Relaxed structures: amorphous SiO2/HfO2 with an oxide layer of 50% Th and 50% Ti

Each slab has the added oxide between SiO2 below and HfO2 above. Learned potentials melted, quenched and relaxed it. DFT then relaxed only its middle, for up to 12 steps.

A slab (Hf24O112Si24Th4Ti4), relaxed in r2SCAN:
168
Lattice="10.5 0 0 0 10.5 0 0 0 29" pbc="T T F"
O 3.78 10.468 5.046
O 1.109 0.936 5.125
O 9.047 0.356 5.335
O 6.567 9.819 5.305
O 8.426 7.992 5.463
Si 2.573 0.771 5.806
Si 8.095 9.594 5.837
Si 10.237 1.318 5.96
O 10.096 2.97 5.97
O 6.473 6.124 5.962
Si 5.128 10.182 5.97
O 3.135 2.263 6.144
O 8.878 5.301 6.209
Si 7.968 6.648 6.319
O 5.051 3.951 6.489
O 5.435 1.147 6.652
Si 4.541 2.48 6.94
Si 9.962 4.317 6.932
O 4.681 8.892 6.855
Si 5.628 5.337 7.112
O 0.673 5.413 7.212
O 2.347 10.496 7.241
O 8.275 9.634 7.45
O 10.433 0.871 7.514
O 2.32 7.533 7.63
O 4.578 6.407 7.72
O 7.896 7.128 7.888
Si 3.906 7.888 7.869
Si 0.96 6.769 8.105
O 10.276 7.886 8.093
Si 1.273 0.52 8.345
O 6.603 4.826 8.311
O 9.624 3.639 8.379
Si 8.754 8.41 8.401
O 4.354 2.448 8.547
O 7.097 2.172 8.922
Si 7.768 3.631 8.888
O 1.887 1.935 8.974
O 4.33 8.76 9.176
O 1.159 6.175 9.602
Si 3.172 2.612 9.685
O 0.74 10.347 9.734
Th 5.452 0.196 9.861
O 8.551 8.599 9.947
O 2.933 4.17 10.092
O 8.13 4.09 10.422
Si 2.19 5.533 10.648
O 3.843 1.63 10.814
O 9.647 1.884 10.82
Si 0.136 0.616 11.1
O 3.173 6.763 11.053
O 7.005 10.114 11.216
Si 8.341 9.241 11.412
Si 8.683 3.017 11.495
O 4.212 9.445 11.52
O 9.678 10.028 11.826
Si 3.932 7.891 11.944
O 1.392 5.049 11.962
O 1.32 0.975 12.121
O 7.406 2.416 12.294
O 5.349 7.119 12.27
O 8.247 8.065 12.515
O 9.594 3.795 12.59
Si 0.228 4.823 13.046
Th 3.273 0.466 13.086
O 5.387 1.083 13.34
O 3.071 8.239 13.313
O 10.041 6.255 13.414
Si 6.279 2.413 13.465
O 5.258 3.676 13.459
Si 5.945 7.048 13.753
Si 8.801 7.23 13.781
O 7.427 6.301 14.063
O 0.94 4.205 14.366
O 5.908 8.547 14.361
O 2.877 2.372 14.463
Hf 3.77 4.235 14.694
O 5.133 6.026 14.715
O 7.162 2.503 14.898
O 2.608 5.97 14.895
O 9.107 8.027 15.117
O 2.154 10.168 15.066
Hf 2.506 8.154 15.252
Th 1.062 2.014 15.803
O 6.496 0.186 15.914
Si 7.576 1.396 16.022
Ti 1.207 5.33 16.018
O 9.174 0.977 16.056
Hf 6.532 5.457 16.149
O 5.046 4.018 16.221
O 0.942 7.249 16.178
Ti 5.95 8.929 16.167
O 10.245 3.946 16.374
O 4.156 8.086 16.352
O 2.467 4.013 16.549
O 6.883 7.424 16.561
O 8.234 5.345 17.312
Th 9.286 7.659 17.346
O 7.526 1.98 17.581
O 2.256 1.599 17.675
O 7.926 9.476 17.832
O 0.289 5.656 17.947
O 0.032 9.543 17.907
O 5.606 5.67 17.956
Hf 4.093 4.193 18.092
Ti 9.575 4.156 18.134
O 3.073 6.083 18.099
O 2.757 9.259 18.094
O 5.269 9.383 18.069
O 4.87 2.265 18.211
O 10.289 2.322 18.16
Hf 9.174 0.552 18.278
Hf 3.862 0.492 18.482
Ti 3.899 7.745 18.494
Hf 6.537 2.27 19.446
O 2.535 3.931 19.425
O 7.889 3.939 19.401
O 7.799 7.422 19.408
Hf 1.343 2.257 19.513
Hf 6.73 9.241 19.5
Hf 1.284 9.286 19.526
Hf 6.829 5.682 19.558
Hf 1.524 5.865 19.552
O 7.785 0.604 19.773
O 0.051 4.12 19.92
O 5.317 4.1 19.944
O 0.124 7.542 19.866
O 2.627 7.642 19.894
O 5.249 7.575 19.896
O 0.002 0.528 19.965
O 5.285 0.513 19.997
O 2.56 0.581 19.962
O 1.177 2.301 21.612
O 6.43 2.302 21.617
O 1.18 5.797 21.61
O 6.429 5.803 21.618
O 1.179 9.299 21.611
O 6.433 9.298 21.616
O 3.905 2.304 21.814
O 9.15 2.302 21.805
O 3.903 5.805 21.812
O 9.152 5.805 21.805
O 3.902 9.306 21.814
O 9.154 9.302 21.806
Hf 5.018 0.554 22.105
Hf 10.267 0.554 22.093
Hf 5.019 4.056 22.102
Hf 10.267 4.053 22.091
Hf 5.016 7.556 22.104
Hf 10.269 7.553 22.092
Hf 2.431 2.303 23.198
Hf 7.684 2.301 23.199
Hf 2.43 5.801 23.198
Hf 7.686 5.803 23.199
Hf 2.429 9.302 23.199
Hf 7.686 9.3 23.199
O 1.138 0.553 23.567
O 3.578 0.554 23.629
O 6.392 0.552 23.574
O 8.834 0.552 23.621
O 1.137 4.054 23.566
O 3.579 4.053 23.626
O 6.391 4.056 23.575
O 8.832 4.053 23.618
O 1.137 7.553 23.567
O 3.577 7.553 23.627
O 6.391 7.558 23.574
O 8.834 7.551 23.622

A slab (Hf24O112Si24Th4Ti4), relaxed in r2SCAN:
168
Lattice="10.5 0 0 0 10.5 0 0 0 29" pbc="T T F"
O 2.121 7.28 5.041
O 0.8 4.905 5.057
O 3.674 9.359 5.347
O 0.813 2.128 5.403
O 10.127 7.461 5.412
O 4.831 1.484 5.451
O 3.021 3.514 5.518
Si 0.868 6.426 5.625
O 6.137 9.443 5.682
Si 1.425 3.586 5.806
O 0.05 10.174 5.816
Si 4.831 10.38 5.925
Si 3.241 7.932 6.013
Si 4.372 2.923 6.207
O 5.405 4.219 6.191
O 4.287 6.705 6.198
O 6.742 6.724 6.434
Si 9.913 8.779 6.366
Si 0.687 0.964 6.553
O 8.355 8.876 6.596
Si 6.857 8.357 6.678
Si 5.452 5.758 6.804
O 1.055 6.288 7.244
O 2.126 0.716 7.295
O 1.073 3.748 7.381
O 2.691 8.242 7.531
O 4.603 10.493 7.517
O 4.023 2.496 7.75
O 10.264 1.556 7.776
O 0.096 8.623 7.828
Si 3.498 0.993 8.148
Si 1.317 7.613 8.134
O 6.269 8.581 8.164
O 5.309 5.519 8.411
Si 0.381 2.865 8.536
O 9.611 3.48 9.317
O 1.48 2.596 9.728
Si 6.723 8.383 9.668
O 3.397 0.889 9.753
Si 6.166 5.484 9.8
O 7.126 6.809 9.785
O 1.298 7.533 9.756
O 7.844 9.514 9.976
O 7.125 4.235 10.148
O 10.382 9.778 10.507
Si 2.744 2.113 10.596
O 5.521 8.579 10.737
Ti 8.612 3.308 10.843
O 3.818 3.272 10.902
O 4.931 5.585 10.866
Si 0.389 8.254 10.903
Si 8.883 10.257 10.987
O 8.637 1.35 11.216
O 9.547 7.344 11.216
Si 4.025 4.619 11.795
O 9.835 3.842 12.028
O 2.3 1.608 12.104
Si 5.681 8.06 12.261
O 1.131 8.373 12.331
O 7.114 7.234 12.443
O 8.685 9.467 12.432
O 2.562 5.011 12.454
Si 8.623 7.833 12.465
O 7.38 3.352 12.768
O 4.394 7.311 12.8
O 4.849 4.526 13.201
O 5.897 9.298 13.222
O 4.694 1.07 13.312
Si 3.095 1.037 13.447
Th 0.925 3.493 13.65
Ti 8.366 2.044 13.659
O 10.138 1.732 13.826
O 2.586 10.078 13.837
O 9.348 7.399 13.851
Si 5.761 0.107 14.085
O 7.228 0.737 14.089
Ti 1.075 9.105 14.053
Hf 6.463 4.26 14.347
Th 3.353 6.329 14.386
O 2.636 2.072 14.591
O 10.26 5.082 14.874
Si 9.23 6.332 15.056
O 1.66 7.779 15.082
O 8.013 3.021 15.215
O 7.72 5.759 15.215
O 2.365 4.647 15.39
O 5.473 3.027 15.495
O 0.195 9.771 15.525
O 5.171 5.859 15.638
O 5.29 10.216 15.593
O 9.774 6.96 16.423
O 0.782 2.94 16.467
O 6.809 8.261 16.548
Th 3.401 2.831 16.671
Ti 0.59 8.434 16.846
Si 6.316 9.773 16.822
O 7.441 0.419 16.933
Hf 0.597 4.988 16.891
Hf 7.022 2.42 16.959
Hf 6.518 6.34 16.973
O 1.586 6.755 17.491
O 5.207 1.715 17.622
O 6.441 4.362 17.66
O 1.815 9.526 17.723
Th 0.127 1.136 17.765
O 8.833 2.418 17.925
O 9.753 9.254 17.93
O 9.593 4.897 18.128
O 2.332 4.442 18.163
O 5.515 9.686 18.265
O 2.277 1.679 18.385
O 5.646 6.582 18.745
Hf 2.232 6.376 19.403
Hf 5.565 1.172 19.535
O 6.943 2.689 19.527
Hf 8.966 3.691 19.554
Hf 5.699 4.473 19.626
O 0.221 2.597 19.688
O 7.73 7.872 19.718
O 3.546 7.961 19.685
Hf 2.295 9.529 19.675
O 4.263 2.846 19.754
Hf 2.15 3.283 19.833
Hf 5.855 8.427 19.81
Hf 9.527 8.692 19.82
O 0.822 7.826 19.857
O 0.392 10.367 20.14
O 0.863 5.106 20.228
O 3.802 5.264 20.234
O 7.067 10.409 20.237
O 3.961 0.061 20.259
O 7.515 5.078 20.264
O 2.199 3.924 21.836
O 5.696 3.926 21.838
O 9.198 3.921 21.84
O 2.198 9.172 21.852
O 5.697 9.174 21.852
O 9.197 9.17 21.85
O 2.199 1.198 22.039
O 5.701 1.199 22.041
O 9.199 1.193 22.044
O 9.2 6.448 22.037
O 2.198 6.45 22.037
O 5.703 6.45 22.041
Hf 0.45 0.084 22.335
Hf 3.949 0.086 22.335
Hf 7.448 0.084 22.337
Hf 0.449 5.336 22.322
Hf 3.949 5.338 22.322
Hf 7.451 5.336 22.325
Hf 2.2 2.675 23.421
Hf 5.7 2.674 23.422
Hf 9.2 2.67 23.424
Hf 2.199 7.917 23.431
Hf 5.701 7.919 23.433
Hf 9.201 7.917 23.431
O 0.452 3.965 23.792
O 3.946 3.966 23.793
O 7.445 3.963 23.794
O 0.45 9.212 23.807
O 3.948 9.212 23.807
O 7.445 9.21 23.808
O 0.45 1.526 23.854
O 3.95 1.527 23.852
O 7.45 1.525 23.857
O 0.449 6.77 23.852
O 3.949 6.771 23.851
O 7.455 6.77 23.855

A slab (Hf24O112Si24Th4Ti4), relaxed in r2SCAN:
168
Lattice="10.5 0 0 0 10.5 0 0 0 29" pbc="T T F"
O 8.537 1.519 5.058
O 7.627 9.33 5.095
O 7.318 6.586 5.16
O 8.149 4.062 5.333
O 9.685 7.836 5.29
O 0.241 3.421 5.401
O 1.026 5.926 5.565
Si 9.214 2.897 5.718
O 5.529 4.662 5.705
Si 8.112 7.9 5.725
Si 7.677 0.293 5.789
Si 7.079 5.138 5.895
O 2.837 4.144 5.952
Si 0.442 7.311 6.143
O 6.146 0.677 6.223
Si 1.261 4.443 6.202
O 1.574 8.473 6.409
Si 4.309 4.074 6.631
O 4.557 2.524 6.943
O 8.451 0.153 7.207
O 9.367 2.627 7.315
O 7.882 7.853 7.346
Si 5.653 1.527 7.542
O 7.405 5.312 7.487
O 10.353 6.924 7.594
O 3.285 7.091 7.707
O 0.984 4.418 7.822
Si 2.449 8.462 7.793
Si 8.473 1.536 8.075
O 7.002 2.208 8.145
O 4.376 4.827 8.065
O 3.362 9.729 8.14
Si 7.291 6.694 8.335
O 5.745 7.101 8.483
Si 4.351 6.326 8.641
O 5.276 0.64 8.802
O 1.388 8.486 9.037
Si 0.47 7.181 9.143
Si 3.954 0.014 9.429
Si 0.813 4.505 9.393
O 8.849 1.065 9.598
O 1.445 5.973 9.653
O 7.693 6.367 9.816
O 3.042 1.245 9.942
O 9.761 4.608 9.887
O 1.553 3.327 10.145
O 4.114 6.263 10.242
O 9.908 7.216 10.368
Si 9.004 5.862 10.582
Si 2.872 2.637 10.74
O 4.134 3.654 10.685
O 4.4 9.584 10.667
Si 8.749 0.832 11.204
Si 4.356 5.116 11.372
O 7.315 1.453 11.843
O 9.976 1.745 11.791
O 5.866 5.24 11.929
O 8.746 9.865 11.898
O 8.441 5.447 12.013
O 2.644 2.368 12.292
Th 5.35 9.088 12.528
O 3.37 5.399 12.601
O 6.992 7.536 12.747
Si 7.079 5.88 12.775
O 0.733 9.02 12.992
O 10.307 3.963 13.229
Si 10.105 2.372 13.277
O 3.582 8.072 13.279
Si 7.234 1.455 13.476
O 3.184 0.232 13.652
Si 2.485 1.726 13.735
O 9.896 6.59 13.852
Th 9.201 8.657 13.872
O 6.64 10.45 13.943
O 8.711 1.893 14.026
Ti 2.122 9.208 13.993
O 0.887 1.709 14.052
O 6.124 2.475 14.066
Ti 3.032 6.275 14.187
O 7.083 5.399 14.31
Si 10.474 5.152 14.362
O 1.582 5.279 14.639
O 3.316 2.559 14.848
O 2.15 7.725 15.227
O 4.425 6.176 15.28
Ti 5.006 2.514 15.482
O 6.498 7.964 15.541
O 1.127 9.978 15.512
O 9.735 4.588 15.675
O 8.501 10.277 15.701
Hf 6.25 5.966 16.005
O 9.936 7.929 16.243
Hf 6.67 9.752 16.221
O 5.246 0.856 16.335
O 5.35 4.016 16.436
Ti 1.152 8.545 16.531
Th 9.454 0.619 17.729
O 7.983 6.1 17.665
O 8.126 2.392 17.79
Th 9.53 4.229 17.813
O 2.655 8.943 17.807
O 0.403 2.352 17.93
O 7.897 9.21 17.863
O 3.125 2.447 17.961
O 5.475 6.103 18.015
O 5.356 9.378 18.02
O 3.002 5.903 18.144
O 0.275 6.141 18.123
O 0.189 9.255 18.18
Hf 9.352 7.609 18.309
Hf 4.351 0.811 18.364
Hf 4.209 4.172 18.429
O 5.511 2.443 18.484
Hf 4.045 7.614 18.531
O 2.781 0.53 19.606
O 8.007 0.579 19.634
Hf 1.608 2.359 19.553
Hf 7.078 2.398 19.639
Hf 6.838 5.928 19.595
Hf 6.796 9.38 19.639
O 7.969 4.24 19.662
Hf 1.572 5.856 19.676
Hf 1.543 9.378 19.7
O 7.978 7.63 19.849
O 2.75 4.091 19.855
O 0.298 0.649 20.049
O 0.269 4.143 20.002
O 2.748 7.658 20.031
O 5.465 0.522 20.072
O 5.412 4.398 20.062
O 0.172 7.664 20.106
O 5.434 7.691 20.068
O 6.622 2.408 21.73
O 6.621 5.912 21.733
O 6.62 9.419 21.729
O 1.375 2.403 21.751
O 1.373 5.908 21.754
O 1.375 9.41 21.752
O 4.093 2.41 21.934
O 9.348 2.405 21.938
O 4.091 5.912 21.931
O 9.348 5.909 21.941
O 4.091 9.412 21.932
O 9.347 9.408 21.936
Hf 5.21 0.661 22.213
Hf 10.465 0.657 22.233
Hf 5.209 4.162 22.214
Hf 10.463 4.157 22.236
Hf 5.208 7.663 22.212
Hf 10.464 7.66 22.235
Hf 2.63 2.408 23.333
Hf 7.87 2.406 23.319
Hf 2.63 5.909 23.333
Hf 7.871 5.91 23.32
Hf 2.63 9.409 23.334
Hf 7.871 9.41 23.318
O 1.334 0.661 23.71
O 6.578 0.666 23.69
O 1.333 4.159 23.71
O 3.777 4.161 23.748
O 6.577 4.163 23.687
O 1.334 7.661 23.71
O 3.778 7.659 23.75
O 6.578 7.668 23.683
O 3.779 0.658 23.75
O 9.02 0.656 23.752
O 9.017 4.156 23.751
O 9.018 7.66 23.753

A slab (Hf24O112Si24Th4Ti4), relaxed in r2SCAN:
168
Lattice="10.5 0 0 0 10.5 0 0 0 29" pbc="T T F"
O 0.289 7.352 5.167
O 8.168 8.371 5.166
O 7.539 0.433 5.326
O 5.524 9.154 5.297
O 8.546 5.795 5.375
O 2.95 8.216 5.372
O 7.878 3.098 5.701
Si 9.219 7.242 5.7
Si 7.068 9.426 5.767
O 3.415 0.221 6.028
Si 4.06 9.236 6.027
O 9.895 1.526 6.094
O 10.325 4.081 6.072
Si 1.636 7.568 6.094
Si 8.265 1.59 6.203
O 1.94 2.366 6.221
Si 8.732 4.411 6.194
Si 0.412 2.685 6.637
O 2.099 6.208 6.866
Si 2.875 1.327 7.072
O 9.375 7.399 7.318
O 1.203 8.597 7.283
O 7.112 9.356 7.399
O 6.219 6.674 7.518
O 4.313 8.902 7.578
O 4.19 2.051 7.717
O 8.316 4.594 7.738
O 7.849 1.303 7.781
O 9.588 9.929 8.031
Si 10.303 8.498 8.081
O 1.874 0.763 8.262
O 0.317 2.795 8.266
O 5.764 4.244 8.267
O 3.12 4.274 8.292
Si 6.942 5.365 8.281
Si 2.657 5.803 8.341
Si 5.121 7.656 8.304
Si 8.041 10.284 8.367
Si 4.426 3.384 8.62
O 3.954 6.67 8.797
Si 1.063 1.768 9.284
O 1.546 5.952 9.505
O 10.361 7.906 9.598
O 7.424 6.016 9.7
O 5.832 8.135 9.678
O 7.5 10.315 9.853
O 4.634 2.834 10.11
O 10.437 1.082 10.224
O 2.089 2.444 10.357
Si 0.641 6.812 10.534
Si 6.788 7.215 10.607
Si 3.509 2.296 11.14
O 7.846 8.247 11.328
O 10.258 5.723 11.414
Si 7.563 9.879 11.404
O 1.502 7.748 11.529
Si 9.903 1.476 11.705
O 9.52 3.082 11.731
O 5.913 6.432 11.72
O 3.758 0.85 11.773
O 8.674 0.423 12.019
O 3.697 3.312 12.383
Si 9.512 4.608 12.352
O 6.288 10.083 12.35
O 7.996 5.142 12.63
O 0.508 1.096 12.843
Si 6.553 5.748 13.037
Si 1.912 8.15 13.047
O 3.276 9.008 13.163
Hf 4.569 10.469 13.338
Si 4.747 3.213 13.622
O 5.577 4.598 13.608
O 5.638 1.864 13.802
O 2.181 6.753 13.818
O 0.658 8.923 13.803
O 10.15 4.477 13.872
O 6.475 6.929 14.14
O 8.908 1.875 14.393
Ti 10.442 0.466 14.481
Ti 7.456 0.615 14.689
O 8.855 9.839 14.682
O 3.661 3.422 14.824
O 6.019 9.704 14.959
O 3.622 0.636 15.267
O 0.66 2.161 15.338
Ti 9.549 3.425 15.256
Th 3.288 5.795 15.427
Ti 6.4 7.958 15.643
O 7.984 4.218 15.655
Th 10.165 8.015 15.723
Hf 2.497 2.242 15.956
O 8.082 7.05 16.131
O 4.649 7.751 16.118
O 0.663 10.187 16.061
O 7.534 0.898 16.349
O 1.116 6.448 16.285
O 5.018 5.005 16.535
O 2.274 4.049 16.88
O 9.917 3.992 17.243
Th 4.451 9.947 17.167
Hf 8.026 5.287 17.329
O 6.635 8.928 17.493
O 2.576 1.286 17.808
O 2.446 9.023 17.809
O 9.69 9.006 17.847
Hf 1.029 5.33 18.004
O 9.672 1.069 18.058
O 2.95 6.299 18.11
O 9.653 6.298 18.126
O 6.02 0.89 18.241
O 6.437 6.329 18.223
Hf 0.867 10.315 18.225
Hf 7.908 10.454 18.216
Hf 4.691 5.323 18.401
O 7.439 3.724 18.745
O 4.43 3.532 19.176
O 4.559 8.863 19.278
Th 9.634 2.815 19.369
O 1.247 3.779 19.388
Hf 2.73 7.862 19.52
Hf 6.086 2.312 19.576
Hf 2.718 2.358 19.599
Hf 6.352 7.83 19.572
Hf 9.671 7.755 19.595
O 0.917 9 19.786
O 7.963 9.085 19.755
O 1.006 6.478 19.899
O 1.034 1.194 19.966
O 7.895 1.301 19.993
O 4.539 6.505 20.114
O 4.36 1.244 20.152
O 8.033 6.565 20.161
O 2.721 2.419 21.71
O 6.218 2.416 21.708
O 9.721 2.414 21.708
O 2.714 7.668 21.704
O 6.221 7.665 21.706
O 9.723 7.664 21.706
O 2.719 5.141 21.899
O 6.221 5.139 21.9
O 9.72 5.136 21.895
O 2.721 10.393 21.901
O 6.22 10.389 21.898
O 9.721 10.389 21.897
Hf 0.971 1.009 22.191
Hf 4.471 1.01 22.192
Hf 7.971 1.007 22.19
Hf 0.969 6.259 22.188
Hf 4.47 6.257 22.187
Hf 7.972 6.256 22.188
Hf 2.72 3.674 23.292
Hf 6.22 3.672 23.291
Hf 9.72 3.672 23.29
Hf 2.719 8.921 23.288
Hf 6.22 8.922 23.288
Hf 9.72 8.921 23.289
O 0.971 2.381 23.663
O 4.471 2.382 23.665
O 7.97 2.38 23.66
O 0.968 4.823 23.717
O 4.47 4.824 23.717
O 7.972 4.822 23.718
O 0.97 7.63 23.662
O 4.466 7.632 23.655
O 7.972 7.63 23.658
O 0.969 10.072 23.718
O 4.471 10.072 23.717
O 7.969 10.071 23.717

A slab (Hf24O112Si24Th4Ti4), relaxed in r2SCAN:
168
Lattice="10.5 0 0 0 10.5 0 0 0 29" pbc="T T F"
O 8.62 4.161 5.105
O 5.714 4.137 5.297
O 0.747 5.16 5.263
O 2.702 7.331 5.39
O 5.277 7.773 5.576
O 3.892 2.138 5.725
O 7.341 6.293 5.714
Si 7.195 4.681 5.775
Si 10.064 4.243 5.924
O 3.81 9.864 5.902
O 3.202 4.806 6.013
Si 2.022 5.938 5.979
Si 4.367 3.67 6.147
Si 3.845 8.242 6.144
O 0.061 2.708 6.273
Si 6.628 7.547 6.43
O 7.486 8.92 6.362
O 9.301 0.423 6.543
Si 3.911 0.792 6.683
Si 8.727 9.537 7.194
O 7.202 4.192 7.313
O 9.757 8.275 7.276
Si 9.943 1.676 7.398
O 9.688 4.899 7.376
O 1.394 6.51 7.362
O 2.667 0.768 7.693
O 5.21 1.019 7.678
O 4.679 3.568 7.737
O 3.847 7.892 7.748
O 6.277 7.185 7.997
Si 0.535 7.675 8.082
Si 8.517 4.153 8.233
O 8.979 2.593 8.349
O 1.433 8.998 8.326
O 0.371 0.977 8.529
O 8.257 10.079 8.644
Si 1.675 0.043 8.73
Si 5.148 2.332 8.665
Si 4.896 7.31 8.855
O 6.723 2.202 9.126
O 0.005 6.996 9.495
Si 7.502 0.787 9.602
O 4.289 5.976 9.564
O 8.597 4.54 9.762
O 4.243 2.275 9.967
O 5.015 8.344 10.103
O 2.283 0.022 10.195
O 6.195 0.075 10.183
O 1.702 2.906 10.325
O 8.58 1.222 10.722
Th 10.026 2.946 10.654
Si 3.137 2.804 11.006
Si 0.06 6.617 11.092
Si 5.932 9.275 11.07
Si 4.411 5.645 11.165
O 7.33 8.511 11.305
O 3.632 4.261 11.543
O 6.002 5.505 11.458
O 0.058 5.064 11.615
O 1.435 7.333 11.551
Si 2.138 0.188 11.79
O 9.411 7.282 12.007
O 0.596 0.437 12.127
O 3.875 6.855 12.123
O 3.058 1.551 12.157
O 2.739 9.364 12.518
O 5.431 9.857 12.495
Si 2.591 7.74 12.57
Si 8.265 8.232 12.582
O 10.297 2.687 12.92
O 6.198 3.093 12.925
Ti 6.714 4.749 12.942
O 8.867 9.543 13.294
Ti 9.74 0.664 13.482
O 8.44 4.734 13.528
Ti 10.246 4.298 13.667
O 7.355 7.423 13.677
Th 5.565 1.111 13.846
O 1.573 4.737 13.987
O 8.166 1.581 14.074
O 2.252 7.371 14.128
O 5.59 5.64 14.271
O 4.061 2.803 14.456
Si 6.272 7.071 14.813
O 0.23 0.679 14.939
Si 1.844 6.02 14.946
O 5.149 8.245 14.992
O 3.543 0.156 15.35
O 10.059 3.566 15.393
Th 2.078 2.037 15.531
Hf 4.706 4.227 15.69
Hf 8.24 2.677 15.755
O 0.484 6.233 15.792
O 3.119 5.599 15.899
O 6.471 1.115 15.971
O 6.628 3.846 16.096
O 6.927 6.728 16.224
Ti 4.052 9.092 16.176
O 3.774 2.886 16.928
O 8.772 1.488 17.289
O 1.167 1.63 17.434
O 3.477 7.838 17.42
O 8.644 4.087 17.515
Hf 10.369 5.318 17.484
O 1.334 9.469 17.526
O 5.277 9.618 17.46
O 1.53 4.187 17.578
O 8.58 9.433 17.624
Hf 7.017 0.199 17.662
O 4.978 5.07 17.703
Hf 7.045 5.498 17.818
Hf 10.341 0.147 17.95
Hf 3.003 5.704 18.114
O 8.888 6.535 18.261
O 1.138 6.596 18.453
O 6.883 1.655 18.999
Th 4.85 2.81 18.976
O 6.545 7.079 19.025
Hf 1.761 8.383 19.129
Hf 1.474 2.798 19.172
Hf 8.623 2.868 19.205
Hf 8.348 8.185 19.219
Hf 4.883 8.327 19.168
O 3.091 1.718 19.43
O 10.22 1.553 19.485
O 10.24 4.209 19.568
O 3.111 4.305 19.611
O 6.939 4.25 19.55
O 3.441 6.953 19.635
O 10.274 9.255 19.598
O 6.766 9.536 19.593
O 3.34 9.553 19.688
O 1.517 3.117 21.29
O 5.016 3.122 21.287
O 8.524 3.117 21.289
O 1.52 8.366 21.297
O 5.019 8.371 21.295
O 8.528 8.366 21.298
O 1.516 0.394 21.492
O 5.017 0.396 21.487
O 8.52 0.393 21.491
O 1.518 5.645 21.49
O 5.02 5.649 21.482
O 8.521 5.646 21.487
Hf 3.269 4.534 21.771
Hf 6.769 4.535 21.77
Hf 10.27 4.532 21.775
Hf 3.266 9.783 21.78
Hf 6.768 9.784 21.779
Hf 10.27 9.781 21.783
Hf 1.517 1.872 22.877
Hf 5.017 1.872 22.871
Hf 8.518 1.869 22.875
Hf 1.52 7.117 22.882
Hf 5.021 7.119 22.877
Hf 8.523 7.116 22.881
O 3.266 3.167 23.246
O 6.766 3.166 23.241
O 3.268 0.726 23.302
O 6.766 0.726 23.3
O 10.266 0.724 23.305
O 10.267 3.165 23.251
O 3.273 5.972 23.299
O 6.77 5.972 23.298
O 10.269 5.971 23.303
O 3.268 8.415 23.253
O 6.771 8.415 23.251
O 10.273 8.413 23.26
